Relaxed structures: Ag(001) on Sr-ended SrSnO3(010) (orthorhombic perovskite structure)

The metal film is strained to fit the substrate, and the learned potential PET-MAD placed it. DFT then relaxed the substrate's upper half and the film's two nearest planes, with the rest of the film rigid.

The interface (64 Ag, 96 O, 32 Sn and 32 Sr atoms), relaxed in r2SCAN+rVV10:
224
Lattice="5.7032 0 0 0 22.8528 0 0 0 34.4351" pbc="T T F"
O 1.652 1.223 5.5
O 1.2 4.08 5.502
O 1.652 6.936 5.5
O 1.2 9.793 5.502
O 1.652 12.649 5.5
O 1.2 15.506 5.502
O 1.652 18.363 5.5
O 1.2 21.22 5.502
Sn 0.051 0.02 5.772
Sn 2.801 2.876 5.772
Sn 0.051 5.733 5.772
Sn 2.801 8.59 5.772
Sn 0.051 11.447 5.772
Sn 2.801 14.303 5.772
Sn 0.051 17.16 5.772
Sn 2.801 20.016 5.772
O 4.404 1.556 5.961
O 4.151 4.413 5.962
O 4.404 7.27 5.961
O 4.151 10.126 5.962
O 4.404 12.983 5.961
O 4.151 15.839 5.962
O 4.404 18.696 5.961
O 4.151 21.552 5.962
Sr 2.893 0.133 7.699
Sr 5.661 2.99 7.699
Sr 2.893 5.846 7.699
Sr 5.661 8.704 7.699
Sr 2.893 11.56 7.699
Sr 5.661 14.417 7.699
Sr 2.893 17.273 7.699
Sr 5.661 20.13 7.699
O 2.49 2.801 7.757
O 0.36 5.659 7.757
O 2.49 8.514 7.757
O 0.36 11.372 7.757
O 2.49 14.228 7.757
O 0.36 17.085 7.757
O 2.49 19.941 7.757
O 0.36 22.798 7.757
O 4.463 1.611 9.466
O 4.09 4.468 9.465
O 4.463 7.324 9.466
O 4.09 10.181 9.465
O 4.463 13.037 9.466
O 4.09 15.894 9.465
O 4.463 18.751 9.466
O 4.09 21.608 9.465
Sn 2.855 2.853 9.778
Sn 5.698 5.71 9.778
Sn 2.855 8.566 9.778
Sn 5.698 11.423 9.778
Sn 2.855 14.279 9.778
Sn 5.698 17.136 9.778
Sn 2.855 19.992 9.778
Sn 5.698 22.849 9.778
O 1.616 1.237 10.038
O 1.234 4.093 10.038
O 1.616 6.95 10.038
O 1.234 9.806 10.038
O 1.616 12.663 10.038
O 1.234 15.519 10.038
O 1.616 18.376 10.038
O 1.234 21.233 10.038
O 5.319 0.074 11.784
Sr 0.031 2.703 11.784
O 3.236 2.931 11.784
Sr 2.821 5.56 11.784
O 5.319 5.788 11.784
Sr 0.031 8.416 11.784
O 3.236 8.644 11.784
Sr 2.821 11.273 11.784
O 5.319 11.501 11.784
Sr 0.031 14.13 11.784
O 3.236 14.357 11.784
Sr 2.821 16.986 11.784
O 5.319 17.214 11.784
Sr 0.031 19.843 11.784
O 3.236 20.071 11.784
Sr 2.821 22.7 11.784
O 1.62 1.242 13.532
O 1.238 4.096 13.534
O 1.62 6.951 13.534
O 1.232 9.805 13.539
O 1.614 12.661 13.533
O 1.23 15.517 13.529
O 1.614 18.375 13.528
O 1.236 21.236 13.525
Sn 5.702 0.002 13.803
Sn 2.859 2.859 13.807
Sn 0.001 5.714 13.808
Sn 2.856 8.569 13.806
Sn 5.696 11.425 13.805
Sn 2.849 14.281 13.803
Sn 5.696 17.137 13.802
Sn 2.854 19.995 13.8
O 4.473 1.621 14.084
O 4.091 4.476 14.086
O 4.472 7.331 14.089
O 4.084 10.186 14.084
O 4.461 13.039 14.085
O 4.081 15.896 14.08
O 4.466 18.754 14.078
O 4.089 21.613 14.085
Sr 2.879 0.16 15.807
O 2.505 2.794 15.838
Sr 5.694 3.012 15.809
O 0.365 5.642 15.839
Sr 2.884 5.864 15.815
O 2.503 8.499 15.835
Sr 5.686 8.721 15.812
O 0.345 11.357 15.833
Sr 2.866 11.578 15.806
O 2.487 14.208 15.83
Sr 5.669 14.432 15.809
O 0.345 17.045 15.824
Sr 2.861 17.288 15.798
O 2.486 19.909 15.816
Sr 5.679 20.153 15.799
O 0.369 22.791 15.824
O 4.519 1.651 17.585
O 4.071 4.511 17.607
O 4.511 7.363 17.62
O 4.053 10.219 17.607
O 4.479 13.072 17.62
O 4.033 15.924 17.61
O 4.488 18.773 17.567
O 4.061 21.631 17.566
Sn 2.842 19.98 17.844
Sn 2.869 2.845 17.879
Sn 0.028 5.703 17.881
Sn 2.849 8.565 17.871
Sn 0 11.423 17.868
Sn 2.818 14.281 17.868
Sn 5.689 17.132 17.859
Sn 0.012 22.838 17.856
O 1.2 21.187 18.048
O 1.673 1.195 18.099
O 1.219 4.051 18.108
O 1.675 6.909 18.079
O 1.198 9.774 18.081
O 1.637 12.627 18.071
O 1.169 15.48 18.073
O 1.632 18.333 18.058
Sr 5.685 2.619 19.727
Sr 2.939 5.54 19.716
Sr 5.644 8.415 19.718
Sr 2.906 11.283 19.709
Sr 5.608 14.144 19.711
Sr 2.884 17.008 19.707
Sr 5.639 19.846 19.697
Sr 2.912 22.621 19.719
O 5.418 0.042 19.875
O 3.203 2.954 19.91
O 5.455 5.833 19.918
O 3.14 8.674 19.908
O 5.409 11.52 19.906
O 3.081 14.366 19.91
O 5.379 17.224 19.896
O 3.132 20.055 19.864
Ag 3.526 2.987 22.347
Ag 0.342 5.834 22.305
Ag 3.006 8.682 22.319
Ag 5.52 11.532 22.315
Ag 2.469 14.382 22.312
Ag 5 17.244 22.347
Ag 1.232 0.157 22.612
Ag 1.564 20.117 22.621
Ag 4.123 0.159 22.669
Ag 2.08 17.264 22.748
Ag 4.377 20.102 22.654
Ag 0.739 3.011 22.755
Ag 3.224 5.853 22.777
Ag 0.174 8.712 22.784
Ag 2.647 11.54 22.781
Ag 5.289 14.4 22.773
Ag 4.882 4.418 24.615
Ag 1.722 7.278 24.634
Ag 4.263 10.133 24.616
Ag 1.076 12.965 24.632
Ag 3.638 15.848 24.604
Ag 0.314 18.654 24.643
Ag 2.489 1.598 24.653
Ag 5.313 1.55 24.745
Ag 2.038 4.42 24.739
Ag 4.577 7.274 24.715
Ag 3.926 12.992 24.716
Ag 0.784 15.831 24.733
Ag 3.197 18.715 24.749
Ag 5.682 21.532 24.682
Ag 2.821 21.58 24.682
Ag 1.412 10.124 24.754
Ag 1.226 0.131 26.774
Ag 4.078 0.131 26.774
Ag 0.87 2.987 26.774
Ag 3.721 2.987 26.774
Ag 0.513 5.844 26.774
Ag 3.365 5.844 26.774
Ag 0.157 8.701 26.774
Ag 3.008 8.701 26.774
Ag 2.652 11.557 26.774
Ag 5.503 11.557 26.774
Ag 2.295 14.414 26.774
Ag 5.147 14.414 26.774
Ag 1.939 17.27 26.774
Ag 4.791 17.27 26.774
Ag 1.582 20.127 26.774
Ag 4.434 20.127 26.774
Ag 2.473 1.559 28.812
Ag 5.325 1.559 28.812
Ag 2.117 4.416 28.812
Ag 4.969 4.416 28.812
Ag 1.761 7.272 28.812
Ag 4.612 7.272 28.812
Ag 1.404 10.129 28.812
Ag 4.256 10.129 28.812
Ag 1.048 12.985 28.812
Ag 3.899 12.985 28.812
Ag 0.691 15.842 28.812
Ag 3.543 15.842 28.812
Ag 0.335 18.699 28.812
Ag 3.186 18.699 28.812
Ag 2.83 21.555 28.812
Ag 5.682 21.555 28.812

The substrate's slab alone (96 O, 32 Sn and 32 Sr atoms), relaxed in r2SCAN+rVV10:
160
Lattice="5.7032 0 0 0 22.8528 0 0 0 34.4351" pbc="T T F"
O 1.652 1.223 5.5
O 1.2 4.08 5.502
O 1.652 6.936 5.5
O 1.2 9.793 5.502
O 1.652 12.649 5.5
O 1.2 15.506 5.502
O 1.652 18.363 5.5
O 1.2 21.22 5.502
Sn 0.051 0.02 5.772
Sn 2.801 2.876 5.772
Sn 0.051 5.733 5.772
Sn 2.801 8.59 5.772
Sn 0.051 11.447 5.772
Sn 2.801 14.303 5.772
Sn 0.051 17.16 5.772
Sn 2.801 20.016 5.772
O 4.404 1.556 5.961
O 4.151 4.413 5.962
O 4.404 7.27 5.961
O 4.151 10.126 5.962
O 4.404 12.983 5.961
O 4.151 15.839 5.962
O 4.404 18.696 5.961
O 4.151 21.552 5.962
Sr 2.893 0.133 7.699
Sr 5.661 2.99 7.699
Sr 2.893 5.846 7.699
Sr 5.661 8.704 7.699
Sr 2.893 11.56 7.699
Sr 5.661 14.417 7.699
Sr 2.893 17.273 7.699
Sr 5.661 20.13 7.699
O 2.49 2.801 7.757
O 0.36 5.659 7.757
O 2.49 8.514 7.757
O 0.36 11.372 7.757
O 2.49 14.228 7.757
O 0.36 17.085 7.757
O 2.49 19.941 7.757
O 0.36 22.798 7.757
O 4.463 1.611 9.466
O 4.09 4.468 9.465
O 4.463 7.324 9.466
O 4.09 10.181 9.465
O 4.463 13.037 9.466
O 4.09 15.894 9.465
O 4.463 18.751 9.466
O 4.09 21.608 9.465
Sn 2.855 2.853 9.778
Sn 5.698 5.71 9.778
Sn 2.855 8.566 9.778
Sn 5.698 11.423 9.778
Sn 2.855 14.279 9.778
Sn 5.698 17.136 9.778
Sn 2.855 19.992 9.778
Sn 5.698 22.849 9.778
O 1.616 1.237 10.038
O 1.234 4.093 10.038
O 1.616 6.95 10.038
O 1.234 9.806 10.038
O 1.616 12.663 10.038
O 1.234 15.519 10.038
O 1.616 18.376 10.038
O 1.234 21.233 10.038
O 5.319 0.074 11.784
Sr 0.031 2.703 11.784
O 3.236 2.931 11.784
Sr 2.821 5.56 11.784
O 5.319 5.788 11.784
Sr 0.031 8.416 11.784
O 3.236 8.644 11.784
Sr 2.821 11.273 11.784
O 5.319 11.501 11.784
Sr 0.031 14.13 11.784
O 3.236 14.357 11.784
Sr 2.821 16.986 11.784
O 5.319 17.214 11.784
Sr 0.031 19.843 11.784
O 3.236 20.071 11.784
Sr 2.821 22.7 11.784
O 1.613 1.242 13.518
O 1.238 4.099 13.518
O 1.613 6.955 13.518
O 1.238 9.812 13.518
O 1.613 12.669 13.518
O 1.238 15.525 13.518
O 1.613 18.382 13.518
O 1.238 21.239 13.518
Sn 5.701 0.001 13.804
Sn 2.853 2.857 13.804
Sn 5.701 5.714 13.804
Sn 2.853 8.57 13.804
Sn 5.701 11.427 13.804
Sn 2.853 14.284 13.804
Sn 5.701 17.14 13.804
Sn 2.853 19.997 13.804
O 4.468 1.617 14.075
O 4.087 4.473 14.075
O 4.468 7.33 14.075
O 4.087 10.186 14.075
O 4.468 13.043 14.075
O 4.087 15.899 14.075
O 4.468 18.756 14.075
O 4.087 21.613 14.075
Sr 2.875 0.158 15.803
O 2.489 2.777 15.823
Sr 5.679 3.015 15.803
O 0.362 5.634 15.823
Sr 2.875 5.871 15.803
O 2.489 8.491 15.823
Sr 5.679 8.728 15.803
O 0.362 11.347 15.823
Sr 2.875 11.585 15.803
O 2.489 14.204 15.823
Sr 5.679 14.441 15.803
O 0.362 17.06 15.823
Sr 2.875 17.298 15.803
O 2.489 19.917 15.823
Sr 5.679 20.154 15.803
O 0.362 22.774 15.823
O 4.521 1.662 17.58
O 4.033 4.518 17.58
O 4.521 7.375 17.58
O 4.033 10.232 17.58
O 4.521 13.088 17.58
O 4.033 15.945 17.58
O 4.521 18.801 17.58
O 4.033 21.658 17.58
Sn 2.842 2.842 17.861
Sn 0.009 5.698 17.861
Sn 2.842 8.555 17.861
Sn 0.009 11.412 17.861
Sn 2.842 14.268 17.861
Sn 0.009 17.125 17.861
Sn 2.842 19.981 17.861
Sn 0.009 22.838 17.861
O 1.686 1.16 18.068
O 1.165 4.017 18.068
O 1.686 6.873 18.068
O 1.165 9.73 18.068
O 1.686 12.587 18.068
O 1.165 15.443 18.068
O 1.686 18.3 18.068
O 1.165 21.157 18.068
Sr 5.613 2.662 19.707
Sr 2.941 5.518 19.707
Sr 5.613 8.375 19.707
Sr 2.941 11.232 19.707
Sr 5.613 14.088 19.707
Sr 2.941 16.945 19.707
Sr 5.613 19.802 19.707
Sr 2.941 22.658 19.707
O 5.409 0.094 19.871
O 3.146 2.951 19.871
O 5.409 5.807 19.871
O 3.146 8.664 19.871
O 5.409 11.521 19.871
O 3.146 14.377 19.871
O 5.409 17.234 19.871
O 3.146 20.09 19.871

The strained film alone (64 Ag atoms), relaxed in r2SCAN+rVV10:
64
Lattice="5.7032 0 0 0 22.8528 0 0 0 34.4351" pbc="T T F"
Ag 1.23 0.989 21.901
Ag 4.082 0.989 21.901
Ag 0.874 3.846 21.901
Ag 3.725 3.846 21.901
Ag 0.517 6.702 21.901
Ag 3.369 6.702 21.901
Ag 0.161 9.559 21.901
Ag 3.012 9.559 21.901
Ag 2.656 12.415 21.901
Ag 5.508 12.415 21.901
Ag 2.3 15.272 21.901
Ag 5.151 15.272 21.901
Ag 1.943 18.129 21.901
Ag 4.795 18.129 21.901
Ag 1.587 20.985 21.901
Ag 4.438 20.985 21.901
Ag 2.478 2.417 23.972
Ag 5.33 2.417 23.972
Ag 2.122 5.274 23.972
Ag 4.973 5.274 23.972
Ag 1.765 8.131 23.972
Ag 4.617 8.131 23.972
Ag 1.409 10.987 23.972
Ag 4.26 10.987 23.972
Ag 1.052 13.844 23.972
Ag 3.904 13.844 23.972
Ag 0.696 16.7 23.972
Ag 3.548 16.7 23.972
Ag 0.339 19.557 23.972
Ag 3.191 19.557 23.972
Ag 2.835 22.414 23.972
Ag 5.686 22.414 23.972
Ag 1.232 0.99 26.06
Ag 4.083 0.99 26.06
Ag 0.875 3.847 26.06
Ag 3.727 3.847 26.06
Ag 0.519 6.704 26.06
Ag 3.37 6.704 26.06
Ag 0.162 9.56 26.06
Ag 3.014 9.56 26.06
Ag 2.657 12.417 26.06
Ag 5.509 12.417 26.06
Ag 2.301 15.273 26.06
Ag 5.153 15.273 26.06
Ag 1.945 18.13 26.06
Ag 4.796 18.13 26.06
Ag 1.588 20.987 26.06
Ag 4.44 20.987 26.06
Ag 2.479 2.419 28.097
Ag 5.331 2.419 28.097
Ag 2.123 5.275 28.097
Ag 4.974 5.275 28.097
Ag 1.766 8.132 28.097
Ag 4.618 8.132 28.097
Ag 1.41 10.988 28.097
Ag 4.261 10.988 28.097
Ag 1.053 13.845 28.097
Ag 3.905 13.845 28.097
Ag 0.697 16.702 28.097
Ag 3.549 16.702 28.097
Ag 0.34 19.558 28.097
Ag 3.192 19.558 28.097
Ag 2.836 22.415 28.097
Ag 5.687 22.415 28.097
